Relaxed structures: I4/mmm Ba4As2O(001) on R-3m NaN3(01-12)

3 cells of Ba4As2O(001) on 4 of NaN3(01-12), with [1-10] along [2-1-10]; the film is strained by +0.6% and −2.2% in the plane and +0.6% along its normal. The learned potential PET-MAD placed the film on the substrate, for up to three pairs of terminations. DFT then relaxed up to 6 Å on each side of the interface, with the rest of the substrate held and the rest of the film rigid, and the same atoms of each slab alone.

The interface (18 As, 36 Ba, 84 N, 28 Na and 9 O atoms), relaxed in r2SCAN+rVV10:
175
Lattice="-7.1029 0 0 -3.5514 -10.9642 0 0 0 57.6" pbc="T T F"
N -8.893 -8.604 6.87
N -5.342 -8.604 6.87
N -5.342 -3.121 6.87
N -1.79 -3.121 6.87
N -8.888 -9.732 7.163
N -5.337 -9.732 7.163
Na -7.113 -7.015 7.205
Na -3.562 -7.015 7.205
N -5.337 -4.25 7.163
N -1.785 -4.25 7.163
Na -7.113 -1.533 7.205
Na -3.562 -1.533 7.205
N -8.884 -10.873 7.458
N -5.333 -10.873 7.458
N -5.333 -5.391 7.458
N -1.782 -5.391 7.458
N -7.114 -7.394 9.646
N -3.562 -7.394 9.646
N -7.114 -1.912 9.646
N -3.562 -1.912 9.646
N -7.107 -8.499 10.029
N -3.556 -8.499 10.029
Na -8.883 -5.755 9.981
Na -5.331 -5.755 9.981
N -7.107 -3.017 10.029
N -3.556 -3.017 10.029
Na -5.331 -0.273 9.981
Na -1.78 -0.273 9.981
N -7.1 -9.605 10.417
N -3.549 -9.605 10.417
N -7.1 -4.123 10.417
N -3.549 -4.123 10.417
N -8.879 -6.249 12.422
N -5.327 -6.249 12.422
N -5.327 -0.767 12.422
N -1.776 -0.767 12.422
Na -7.103 -10.084 12.863
Na -3.551 -10.084 12.863
N -8.879 -7.342 12.863
N -5.327 -7.342 12.863
Na -7.103 -4.601 12.863
Na -3.551 -4.601 12.863
N -5.327 -1.86 12.863
N -1.776 -1.86 12.863
N -8.879 -8.436 13.304
N -5.327 -8.436 13.304
N -5.327 -2.954 13.304
N -1.776 -2.954 13.304
N -7.103 -10.581 15.274
N -3.551 -10.581 15.274
N -7.103 -5.099 15.274
N -3.551 -5.099 15.274
Na -8.879 -8.933 15.715
Na -5.327 -8.933 15.715
N -7.103 -6.192 15.715
N -3.551 -6.192 15.715
Na -5.327 -3.451 15.715
Na -1.776 -3.451 15.715
N -7.103 -0.71 15.715
N -3.551 -0.71 15.715
N -7.103 -7.286 16.156
N -3.551 -7.286 16.156
N -7.103 -1.803 16.156
N -3.551 -1.803 16.156
N -8.879 -9.431 18.127
N -5.327 -9.431 18.127
N -5.327 -3.948 18.127
N -1.776 -3.948 18.127
N -8.879 -10.524 18.568
N -5.327 -10.524 18.568
Na -7.103 -7.783 18.568
Na -3.551 -7.783 18.568
N -5.327 -5.042 18.568
N -1.776 -5.042 18.568
Na -7.103 -2.301 18.568
Na -3.552 -2.301 18.568
N -8.879 -6.135 19.009
N -5.327 -6.135 19.009
N -5.327 -0.653 19.009
N -1.776 -0.653 19.009
N -7.172 -8.234 21.073
N -3.615 -8.075 21.104
N -7.037 -2.697 21.061
N -3.481 -2.728 21.081
N -3.548 -9.234 21.27
N -3.48 -10.393 21.436
N -3.554 -3.852 21.408
Na -5.234 -1.081 21.399
Na -1.74 -1.082 21.426
N -7.096 -9.328 21.497
Na -8.862 -6.521 21.469
Na -5.463 -6.536 21.484
N -7.103 -3.785 21.502
N -3.625 -4.975 21.73
N -7.022 -10.417 21.921
N -7.168 -4.866 21.949
Na -10.528 -10.597 23.751
N -5.338 -1.327 23.925
N -1.524 -1.315 24.036
N -5.562 -6.915 24.117
N -8.817 -6.806 24.057
Na -3.65 -5.44 24.099
N -5.265 -2.48 24.151
N -1.833 -2.438 24.213
N -5.357 -8.055 24.333
N -8.812 -7.964 24.262
N -5.189 -3.619 24.4
N -2.14 -3.55 24.41
N -8.787 -9.11 24.509
N -5.172 -9.184 24.588
Na -7.204 -4.913 24.648
Na -7.045 -10.829 24.662
Ba -3.676 -10.963 27.029
Ba -7.179 -7.696 26.992
Ba -3.645 -3.636 27.04
As -7.191 -3.797 27.692
As -3.625 -0.159 27.708
As -3.632 -7.483 27.758
O -7.185 -7.503 29.589
O -0.092 -0.124 29.598
O -3.639 -3.769 29.672
Ba -5.415 -5.636 29.9
Ba -1.855 -5.638 29.896
Ba -8.97 -9.277 30.032
Ba -5.434 -1.975 29.985
Ba -1.839 -1.984 29.999
Ba -5.401 -9.271 30.058
As -3.635 -7.459 32.462
As -7.186 -3.804 32.462
As -3.635 -0.149 32.462
Ba -7.188 -7.457 33.139
Ba -3.636 -3.802 33.139
Ba -0.085 -0.147 33.139
Ba -3.637 -7.456 35.735
Ba -7.188 -3.801 35.735
Ba -3.637 -0.147 35.735
As -7.19 -7.457 36.413
As -3.639 -3.802 36.413
As -0.087 -0.147 36.413
Ba -8.963 -9.284 38.775
Ba -5.411 -9.284 38.775
O -3.635 -7.456 38.774
Ba -5.412 -5.629 38.775
Ba -1.859 -5.629 38.775
O -7.186 -3.801 38.774
Ba -5.411 -1.975 38.775
Ba -1.86 -1.975 38.775
O -3.635 -0.146 38.774
As -7.186 -7.459 41.137
As -3.635 -3.804 41.137
As -0.083 -0.149 41.137
Ba -3.636 -7.457 41.815
Ba -7.188 -3.802 41.815
Ba -3.636 -0.147 41.815
Ba -7.188 -7.456 44.411
Ba -3.637 -3.801 44.411
Ba -0.086 -0.147 44.411
As -3.639 -7.457 45.089
As -7.19 -3.802 45.089
As -3.639 -0.147 45.089
Ba -8.957 -9.287 47.602
Ba -5.411 -9.283 47.601
Ba -5.406 -5.632 47.602
Ba -1.86 -5.628 47.601
Ba -5.411 -1.974 47.601
Ba -1.854 -1.977 47.602
O -7.182 -7.454 48.035
O -3.63 -3.799 48.035
O -0.079 -0.144 48.035
As -3.632 -7.469 49.858
As -7.184 -3.814 49.858
As -3.632 -0.159 49.858
Ba -7.189 -7.44 50.601
Ba -3.637 -3.785 50.601
Ba -0.086 -0.131 50.601

The strained slab of I4/mmm Ba4As2O(001) alone (18 As, 36 Ba and 9 O atoms), relaxed in r2SCAN+rVV10:
63
Lattice="-7.1029 0 0 -3.5514 -10.9642 0 0 0 38.4" pbc="T T F"
Ba -7.189 -7.459 7.429
Ba -3.638 -3.804 7.429
Ba -0.087 -0.149 7.429
As -3.636 -7.48 8.119
As -7.187 -3.825 8.119
As -3.636 -0.171 8.119
O -7.188 -7.471 9.982
O -3.636 -3.817 9.982
O -0.085 -0.162 9.982
Ba -8.961 -9.302 10.379
Ba -5.414 -9.3 10.379
Ba -5.41 -5.647 10.379
Ba -1.863 -5.646 10.379
Ba -5.414 -1.991 10.379
Ba -1.858 -1.992 10.379
As -3.639 -7.474 12.882
As -7.191 -3.82 12.882
As -3.639 -0.165 12.882
Ba -7.193 -7.472 13.559
Ba -3.641 -3.817 13.559
Ba -0.09 -0.163 13.559
Ba -3.642 -7.472 16.155
Ba -7.193 -3.817 16.155
Ba -3.642 -0.162 16.155
As -7.195 -7.472 16.834
As -3.644 -3.818 16.834
As -0.092 -0.163 16.834
Ba -8.968 -9.299 19.195
Ba -5.416 -9.299 19.195
O -3.64 -7.471 19.195
Ba -5.416 -5.645 19.195
Ba -1.864 -5.645 19.195
O -7.191 -3.816 19.195
Ba -5.416 -1.99 19.195
Ba -1.865 -1.99 19.195
O -3.64 -0.162 19.195
As -7.191 -7.474 21.558
As -3.639 -3.82 21.558
As -0.088 -0.165 21.558
Ba -3.641 -7.472 22.235
Ba -7.193 -3.817 22.235
Ba -3.641 -0.163 22.235
Ba -7.193 -7.472 24.831
Ba -3.642 -3.817 24.831
Ba -0.09 -0.162 24.831
As -3.644 -7.472 25.509
As -7.195 -3.818 25.509
As -3.644 -0.163 25.509
Ba -8.962 -9.302 28.022
Ba -5.416 -9.298 28.021
Ba -5.411 -5.647 28.022
Ba -1.865 -5.644 28.021
Ba -5.416 -1.989 28.021
Ba -1.859 -1.992 28.022
O -7.187 -7.469 28.455
O -3.635 -3.814 28.455
O -0.084 -0.16 28.455
As -3.637 -7.484 30.279
As -7.189 -3.829 30.279
As -3.637 -0.175 30.279
Ba -7.194 -7.455 31.021
Ba -3.642 -3.801 31.021
Ba -0.091 -0.146 31.021
